Ag2TeBr6 (R-3)

This crystal was modelled from Ag2TeCl6 (R-3; itself a constructed crystal) by replacing Cl by Br.

Our DFT code relaxed the cell in r2SCAN+D3(BJ), with our DFT code's soft PAW datasets, plane waves to 500 eV, Gaussian smearing of 0.02 eV. A copy was also relaxed with the hybrid HSE06+D3(BJ) (our DFT code) and rVV10 (our DFT code).

Computing times, on virtual CPUs of a shared AMD EPYC server
Method | k-points | One run
r2SCAN+D3(BJ) (our DFT code) | 4×4×4 | 31 s on 1 CPU
r2SCAN+D3(BJ) (VASP) | 4×4×4 | not given
rVV10 (our DFT code) | 4×4×4 | 23 s on 1 CPU
r2SCAN (GPAW) | 4×4×4 | not given
TM (VASP) | 4×4×4 | not given
HSE12 (VASP) | 2×2×2 | not given
HSE06+D3(BJ) (our DFT code) | 3×3×3 | 48 s on 1 CPU
One run is the wall time to compute the 9-atom cell from scratch, at fixed geometry with those k-points, plus any analysis of its bands, orbitals and charges, which differs between methods. Semilocal runs correct the energies, forces and stresses of HSE06+D3(BJ) (our DFT code) for a coarse k-mesh, and a single run's time leaves them out.

Spin-orbit coupling is left out of the properties listed below, though the crystal holds Te. The formation energy's elemental references include the Br2 molecule. HSE06+D3(BJ) (our DFT code): In tests on layered crystals, this functional made a layer's own lattice about 1% too small, and put the layers about 3% too close. The HSE06+D3(BJ) k-mesh is coarse, which can put its gap about 0.05 eV off.

The crystal is trigonal (R-3). Its primitive cell in POSCAR format:
Ag2TeBr6
1.0
3.5115 2.0274 6.1654
-3.5115 2.0274 6.1654
0 -4.0548 6.1654
Br Ag Te
6 2 1
Direct
0.2402 0.605 0.8992
0.7598 0.395 0.1008
0.605 0.8992 0.2402
0.395 0.1008 0.7598
0.8992 0.2402 0.605
0.1008 0.7598 0.395
0.6789 0.6789 0.6789
0.3211 0.3211 0.3211
0 0 0

Band gap (eV): r2SCAN+D3(BJ) gives 2.19, HSE06+D3(BJ) gives 2.87, rVV10 gives 1.67
Formation energy (eV/atom): r2SCAN+D3(BJ) gives −0.600, HSE06+D3(BJ) gives −0.577, rVV10 gives −0.612
Volume per atom (Å³): r2SCAN+D3(BJ) gives 29.26, HSE06+D3(BJ) gives 28.11, rVV10 gives 29.56
Bulk modulus (GPa): HSE06+D3(BJ) gives 21, rVV10 gives 22

In r2SCAN+D3(BJ) the gap is nearly direct; the valence edge is mainly Br p and Ag d; the conduction edge is mainly Te p and Br p.

At 0 K, r2SCAN+D3(BJ) finds no imaginary vibration at the zone centre.